Relaxed structures: RuY on amorphous ZrO2

The learned potential PET-MAD made the oxide and the electrode by melting and quenching. DFT then relaxed the atoms toward forces of 0.1 eV/Å.

A periodic stack of oxide and electrode (O84Ru26Y26Zr42), relaxed in r2SCAN:
178
Lattice="10.5 0 0 0 10.5 0 0 0 25.3351" pbc="T T T"
O 10.378 8.414 0.068
Zr 6.66 8.559 0.201
Zr 4.079 0.094 0.442
Zr 7.891 1.945 0.534
Zr 3.56 3.532 0.605
O 10.279 5.224 0.742
O 7.169 0.018 0.962
O 5.75 6.714 1.004
O 7.336 3.972 1.15
O 1.768 2.787 1.267
Zr 9.614 6.942 1.34
O 2.148 10.458 1.274
O 9.724 2.665 1.439
O 4.914 9.039 1.521
O 2.431 7.615 1.596
O 4.587 1.628 1.785
O 8.017 8.304 1.892
O 10.285 0.072 2.013
O 3.774 4.959 2.101
Zr 4.186 7.222 2.316
O 7.628 1.776 2.727
Zr 1.562 9.091 2.707
Zr 8.3 10.108 2.656
Zr 0.842 1.877 2.788
Zr 8.576 3.844 2.914
O 8.737 5.899 3.019
O 0.025 7.825 3.059
Zr 5.594 1.298 3.524
O 3.203 8.581 3.831
O 6.592 10.018 3.826
O 2.504 2.706 3.902
O 10.219 3.091 3.932
O 5.501 3.259 4.058
Zr 3.725 4.41 4.065
O 1.299 0.211 4.181
O 4.769 6.323 4.2
Zr 9.206 7.241 4.597
O 9.049 9.523 4.589
O 4.076 0.629 4.797
O 7.947 3.798 4.81
O 2.23 5.208 4.984
O 9.952 5.614 5.512
O 7.429 7.613 5.466
O 6.44 1.256 5.728
Zr 3.601 9.331 5.66
Zr 2.682 1.872 5.782
Zr 7.348 9.943 5.84
Zr 0.088 10.414 5.947
Zr 6.362 3.226 6.014
Zr 9.743 3.574 6.035
Zr 5.596 6.894 5.997
O 0.678 2.049 6.177
O 0.095 8.182 6.153
O 4.148 3.243 6.267
Zr 1.304 6.378 6.285
O 8.902 0.836 6.395
O 3.281 7.424 6.524
O 5.46 9.02 6.451
O 6.208 5.18 6.698
O 2.263 10.408 6.72
O 8.125 3.309 7.293
O 7.886 9.479 7.848
Ru 1.01 2.837 8.185
Ru 0.79 5.299 8.484
Y 9.805 8.3 8.469
Y 8.287 1.314 8.556
Y 3.762 3.402 8.552
Y 7.372 5.017 8.636
Y 3.241 6.937 8.721
Y 6.196 8.678 9.005
Y 2.083 0.039 9.103
Ru 4.831 0.634 10.119
Ru 6.091 2.847 10.148
Ru 9.716 6.263 10.211
Ru 1.36 2.272 10.484
Ru 1.581 7.828 10.537
Ru 3.965 8.835 10.776
Ru 9.909 1.036 11.073
Y 1.712 4.917 11.187
Y 5.125 5.377 11.243
Y 8.778 3.535 11.3
Ru 7.779 7.111 11.337
Ru 3.56 2.527 11.408
Y 6.838 10.332 11.821
Y 10.155 8.991 12
Ru 5.55 7.88 12.349
Y 3.261 0.174 12.774
Y 6.18 2.803 13.12
Ru 8.913 0.991 13.239
Ru 7.236 5.541 13.235
Y 9.911 5.868 13.355
Y 2.512 7.545 13.372
Y 0.677 2.354 13.839
Ru 3.485 3.284 13.794
Ru 2.024 4.981 14.427
Ru 8.626 3.446 14.478
Ru 4.851 9.04 14.485
Y 7.846 8.444 14.621
Ru 6.297 0.492 14.746
Y 5.142 6.021 14.663
Ru 0.206 7.836 15.015
Ru 10.257 10.206 15.116
Ru 4.098 1.404 15.222
Ru 8.062 5.811 15.72
Ru 8.372 1.221 15.807
Ru 0.075 5.005 15.985
Y 2.32 9.711 16.296
Y 5.989 3.207 16.509
Y 2.593 6.246 16.859
Y 2.39 2.788 16.985
Ru 8.641 3.743 17.117
Y 5.525 10.02 17.176
Y 9.967 7.96 17.645
Zr 9.702 1.366 17.974
O 1.82 7.994 17.978
Y 6.455 6.23 18.136
O 0.836 2.452 18.534
O 3.523 9.84 18.584
O 5.795 3.955 18.681
Zr 0.18 4.466 18.775
O 7.941 7.975 18.859
O 4.205 6.45 19.117
O 9.93 9.971 19.147
O 3.63 2.338 19.17
O 10.314 6.515 19.311
O 5.899 10.477 19.332
O 8.226 1.378 19.475
Zr 7.647 3.407 19.515
Zr 3.09 8.096 19.541
Zr 3.836 4.308 19.616
Zr 7.789 9.892 19.846
Zr 4.087 0.653 20.124
O 7.097 5.589 20.292
Zr 8.74 6.797 20.447
O 9.351 4.292 20.508
O 2.075 4.807 20.566
O 1.592 8.405 20.882
Zr 0.312 10.128 21
O 2.174 0.585 21.161
O 6.571 7.924 21.181
O 9.214 8.694 21.316
O 4.083 9.113 21.336
O 5.027 4.367 21.375
O 7.165 0.027 21.683
O 9.875 1.167 21.809
O 7.444 2.757 21.867
O 4.733 1.181 22.044
Zr 5.743 6.222 21.97
O 3.598 6.618 22.299
O 8.98 6.31 22.437
Zr 8.84 4.238 22.489
Zr 5.824 9.294 22.519
O 3.18 3.246 22.589
Zr 2.113 5.051 22.599
Zr 2.398 8.296 22.755
Zr 8.294 1.082 22.976
Zr 2.66 1.403 23.006
Zr 5.439 2.999 22.966
O 0.325 4.22 23.026
O 0.436 9.49 23.101
O 6.893 4.904 23.173
O 1.131 6.887 23.236
Zr 9.469 7.986 23.47
O 5.857 7.387 23.685
O 7.86 9.188 23.768
O 2.71 9.93 24.107
O 1.109 1.676 24.243
O 6.699 1.867 24.208
O 8.932 3.133 24.243
O 5.364 9.816 24.415
O 3.952 1.844 24.614
O 5.026 4.245 24.67
O 2.277 4.478 24.737
O 9.231 0.677 24.806
Zr 0.379 3.583 25.106
O 8.2 6.844 25.076
Zr 0.567 10.376 25.111
Zr 6.668 5.371 25.197

A periodic stack of oxide and electrode (O84Ru26Y26Zr42), relaxed in r2SCAN:
178
Lattice="10.5 0 0 0 10.5 0 0 0 25.3814" pbc="T T T"
O 4.136 2.804 0
Zr 6.691 6.028 0.068
Zr 8.107 2.259 0.23
O 9.293 3.992 0.159
Zr 8.451 8.998 0.249
Zr 1.665 5.379 0.401
O 4.787 9.91 0.362
O 0.958 0.37 0.457
Zr 4.11 8.035 0.476
Zr 2.236 1.965 0.624
O 8.781 0.397 0.837
O 6.244 1.359 0.942
O 6.839 4.019 1.128
O 5.004 6.265 1.152
O 6.813 8.654 1.407
O 2.468 6.999 1.473
O 1.969 3.8 1.57
O 8.099 6.357 1.57
Zr 5.217 3.124 1.827
O 0.169 5.893 1.769
O 3.749 1.167 1.986
O 9.52 8.766 2.114
Zr 9.062 4.605 2.242
Zr 10.2 0.313 2.314
O 8.799 2.455 2.289
Zr 5.556 10.271 2.371
O 1.262 1.653 2.621
O 4.314 8.572 2.569
Zr 0.749 7.441 2.931
O 4.126 4.403 2.966
O 1.287 9.474 3.119
Zr 4.225 6.455 3.161
Zr 7.801 7.803 3.184
O 6.149 2.12 3.401
O 6.247 6.465 3.461
Zr 2.619 0.481 3.659
O 7.075 9.714 3.692
Zr 1.875 3.925 3.784
O 10.415 3.966 3.77
O 2.132 6.117 3.948
O 7.805 4.345 3.987
O 9.628 7.06 4.068
O 9.593 0.808 4.191
Zr 8.202 2.371 4.326
O 4.502 0.132 4.396
O 3.134 2.401 4.364
Zr 4.992 2.11 5.202
O 4.505 6.132 5.225
Zr 6.585 5.573 5.336
O 7.37 7.63 5.309
O 1.779 0.426 5.648
O 6.979 1.276 5.751
O 9.224 9.354 5.809
O 1.849 4.104 5.935
Zr 7.048 9.687 5.863
O 5.815 3.78 6.013
Zr 10.316 0.494 6.192
O 9.354 2.382 6.243
Zr 2.758 6.019 6.288
Zr 9.279 7.328 6.31
O 8.429 5.427 6.373
O 2.65 8.114 6.417
O 0.625 6.492 6.543
O 5.309 9.301 6.725
Zr 3.358 9.972 6.732
Y 10.313 4.366 6.927
O 4.172 1.694 6.961
Ru 8.749 9.48 7.976
Y 2.412 2.386 8.088
Y 8.143 1.732 8.163
Y 5.455 3.654 8.277
Ru 7.446 5.909 8.28
Y 1.52 7.843 8.387
Y 5.374 8.605 8.754
Ru 3.387 5.582 8.886
Ru 9.733 6.562 9.186
Ru 2.951 10.11 9.294
Ru 1.067 4.997 9.752
Ru 5.599 6.026 9.845
Ru 0.2 2.791 9.974
Ru 7.381 10.374 10.069
Ru 4.622 1.162 10.189
Y 0.092 10.2 10.212
Ru 3.415 3.648 10.524
Y 8.375 4.484 10.51
Y 7.929 7.847 10.678
Ru 6.535 2.203 11.042
Ru 2.141 1.74 11.163
Ru 8.943 1.659 11.24
Ru 0.092 6.802 11.53
Ru 5.494 4.345 11.6
Y 3.117 6.898 11.555
Ru 2.527 9.959 11.898
Y 5.43 9.663 11.999
Ru 5.978 6.758 12.518
Y 0.931 4.214 12.608
Ru 0.843 8.553 12.925
Y 4.17 2.166 13.218
Y 8.546 9.917 13.366
Y 8.603 6.368 13.662
Y 7.722 2.808 13.807
Y 0.924 1.167 13.998
Ru 6.422 8.397 14.376
Y 4.862 5.358 14.564
Y 3.412 9.24 14.6
Ru 9.725 4.291 15
Ru 2.401 3.768 15.228
Ru 0.237 9.023 15.203
Y 1.083 6.354 15.346
Ru 3.221 1.512 15.902
Ru 9.415 0.596 16.025
Ru 5.301 2.86 15.953
Y 6.283 0.323 16.073
Y 8.499 8.09 16.654
Y 7.557 4.013 16.863
Y 0.485 3.02 17.054
Y 1.556 10.119 17.359
Y 3.476 4.204 17.924
O 6.84 0.121 18.315
Zr 8.99 0.731 18.364
O 7.827 2.642 18.579
O 8.149 8.128 18.92
O 1.599 3.525 18.994
O 5.373 7.496 18.968
Zr 5.845 2.022 19.117
O 0.284 10.287 19.196
O 5.062 3.852 19.382
O 9.55 5.062 19.361
O 3.08 5.731 19.536
Zr 6.417 9.054 19.645
O 4.787 0.441 20.005
O 0.413 7.191 20.034
Zr 1.179 5.241 20.206
Zr 0.922 1.812 20.318
Zr 8.698 3.421 20.324
Zr 5.041 6.058 20.334
Zr 8.601 6.617 20.432
O 7.145 4.997 20.617
O 9.335 1.373 20.659
O 6.807 2.225 20.922
Zr 0.383 9.061 20.898
O 2.039 10.412 21.124
O 6.725 7.421 21.198
O 0.202 3.493 21.259
O 2.607 2.472 21.447
O 7.154 9.983 21.355
O 4.195 7.609 21.514
Zr 3.777 0.735 21.688
O 9.168 8.213 21.678
O 4.658 4.927 22.133
O 2.018 5.327 22.067
O 9.439 5.629 22.139
O 8.431 3.236 22.377
Zr 6.341 3.665 22.416
Zr 8.365 0.946 22.488
O 1.212 8.052 22.549
O 10.34 10.393 22.577
O 4.675 2.382 22.803
Zr 3.05 7.007 22.941
Zr 6.468 8.618 22.878
Zr 3.117 3.769 23.033
O 4.993 10.138 22.961
Zr 9.868 7.224 23.349
Zr 10.046 3.886 23.532
O 6.871 1.936 23.852
O 7.659 9.938 23.925
O 6.819 4.784 23.957
Zr 1.25 9.934 24.039
O 2.824 0.855 24.082
O 9.495 1.913 24.084
O 7.944 7.396 24.245
O 5.294 7.461 24.21
O 1.496 3.372 24.34
O 0.302 5.74 24.331
O 3.182 5.541 24.397
O 2.71 8.461 24.434
Zr 5.084 1.048 24.558
O 10.315 8.611 24.831

A periodic stack of oxide and electrode (O84Ru26Y26Zr42), relaxed in r2SCAN:
178
Lattice="10.5 0 0 0 10.5 0 0 0 25.0912" pbc="T T T"
Zr 2.912 3.734 0.233
Zr 6.806 5.557 0.187
Zr 9.803 4.322 0.468
Zr 3.462 7.399 0.537
Zr 8.631 9.43 0.528
O 4.564 9.117 0.631
O 8.524 2.541 0.694
O 2.457 0.846 1.008
Zr 6.404 2.272 1.026
O 0.842 5.512 0.99
O 0.99 2.945 1.058
O 5.165 6.405 1.189
O 1.773 8.447 1.182
O 10.337 0.213 1.326
O 7.08 8.3 1.497
O 8.421 5.466 1.594
O 9.658 8.035 1.551
O 5.074 0.905 1.667
O 6.212 4.189 1.744
O 7.691 0.165 1.847
O 3.27 4.057 2.213
Zr 0.845 6.908 2.405
Zr 5.752 9.669 2.425
Zr 1.64 10.082 2.396
Zr 9.236 1.486 2.636
O 3.045 6.856 2.63
Zr 8.146 7.305 2.925
O 9.702 3.467 2.963
Zr 4.8 5.436 3.033
O 7.291 2.221 3.15
Zr 1.605 3.294 3.187
O 3.486 9.901 3.37
O 0.809 1.286 3.526
Zr 7.716 4.135 3.522
O 6.858 5.958 3.687
O 9.861 6.636 3.73
O 5.397 8.095 3.76
O 1.125 8.63 3.801
O 1.343 5.046 3.999
O 5.478 3.881 4.197
O 5.985 0.103 4.345
O 3.044 2.592 4.549
Zr 3.279 7.879 4.52
O 9.002 0.85 4.57
O 8.21 8.427 4.649
Zr 3.888 0.774 4.944
O 4.102 5.967 4.903
Zr 7.269 1.501 5.487
O 7.835 3.559 5.505
Zr 10.181 7.855 5.528
Zr 6.355 8.669 5.586
Zr 0.281 1.054 5.702
O 1.778 7.264 5.778
O 2.216 0.288 5.895
Zr 4.463 3.977 5.921
O 4.249 9.096 6.021
Zr 1.015 5.046 6.069
O 9.59 5.922 6.108
O 5.149 1.853 6.24
O 0.467 3.051 6.204
O 10.369 9.671 6.473
O 6.623 7.082 6.752
O 7.018 10.251 6.773
O 2.798 4.645 6.937
Zr 7.794 5.271 6.958
O 5.792 4.507 7.307
Y 2.031 9.046 7.465
Y 5.147 0.27 8.167
Ru 10.406 6.646 8.198
Y 8.888 10.013 8.305
Y 10.32 2.839 8.482
Y 5.549 6.865 8.765
Y 2.459 5.329 8.991
Y 6.224 3.43 9.348
Ru 8.484 5.097 9.36
Ru 2.07 0.522 9.739
Ru 8.473 7.607 9.77
Ru 0.859 8.196 9.8
Ru 3.474 2.419 10.02
Ru 3.697 9.208 9.994
Ru 6.428 8.878 10.304
Ru 7.62 0.986 10.539
Ru 10.325 0.854 10.569
Ru 5.239 0.713 10.815
Ru 8.979 3.114 10.896
Ru 4.329 4.585 10.964
Y 0.058 6.178 11.429
Y 3.516 7.161 11.65
Y 1.434 2.961 11.769
Y 6.944 6.244 11.889
Y 9.007 9.3 11.993
Ru 4.082 2.15 12.56
Y 2.001 9.967 12.713
Y 6.888 2.6 12.883
Ru 9.263 4.18 13.01
Y 5.585 9.827 13.188
Y 4.037 4.7 13.779
Y 10.027 1.457 13.926
Ru 9.679 6.805 14.01
Ru 1.555 7.154 14.087
Ru 2.708 1.695 14.408
Ru 7.67 5.399 14.398
Ru 7.723 8.329 14.62
Ru 5.674 6.986 14.673
Ru 10.144 9.196 14.67
Ru 3.58 8.067 14.772
Ru 7.611 0.389 14.951
Y 0.581 4.66 15.1
Y 5.259 2.061 15.741
Ru 3.536 10.491 16.087
Ru 5.952 4.98 16.319
Y 8.243 3.458 16.532
Y 5.816 8.956 16.628
Y 1.536 8.908 16.823
Y 3.393 5.929 16.925
Y 8.803 6.886 16.925
Y 9.183 0.007 17.05
O 9.983 4.888 17.136
Y 1.981 2.189 17.276
O 2.122 4.362 18.014
O 2.059 7.546 18.532
O 7.313 7.256 18.621
O 0.206 2.308 18.671
Zr 6.474 5.313 18.732
O 0.562 9.916 18.708
O 8.057 3.736 18.834
Zr 4.256 0.354 18.891
O 5.247 8.873 18.878
Zr 0.141 4.359 19.048
O 8.507 0.699 19.066
O 3.332 2.136 19.128
O 4.347 5.933 19.114
Zr 7.412 9.221 19.395
O 6.05 0.852 19.635
Zr 3.609 4.025 19.702
Zr 3.724 7.8 19.725
O 10.039 6.165 19.789
Zr 0.283 8.076 19.925
Zr 10.395 0.719 20.091
Zr 7.405 2.234 20.075
O 5.682 3.795 20.136
O 3.222 9.803 20.334
O 1.783 4.376 20.526
O 9.758 3.816 21.096
O 2.028 7.537 21.169
O 1.289 1.61 21.273
O 7.396 5.616 21.402
O 7.066 9.02 21.422
O 0.529 9.662 21.506
O 8.751 1.02 21.635
O 4.522 7.503 21.599
O 3.957 4.656 21.888
O 9.707 7.597 21.882
O 7.022 2.789 22.024
Zr 9.316 5.668 22.011
Zr 0.99 3.299 22.131
Zr 2.549 9.411 22.228
Zr 5.988 4.556 22.266
Zr 8.986 9.418 22.272
Zr 2.696 6.149 22.573
O 0.879 5.358 22.832
Zr 5.874 8.37 22.873
O 4.544 9.938 23.065
Zr 8.147 1.957 23.494
O 5.934 6.395 23.601
O 2.834 7.891 23.684
O 2.131 0.111 23.789
O 2.085 2.722 23.79
O 10.066 2.843 23.788
O 7.741 8.683 23.911
O 9.504 0.192 24.014
O 8.809 5.358 24.066
O 6.622 3.851 24.243
O 6.67 1.009 24.444
O 3.246 5.532 24.548
Zr 0.769 1.269 24.742
Zr 4.087 0.487 24.834
O 4.478 2.531 24.99
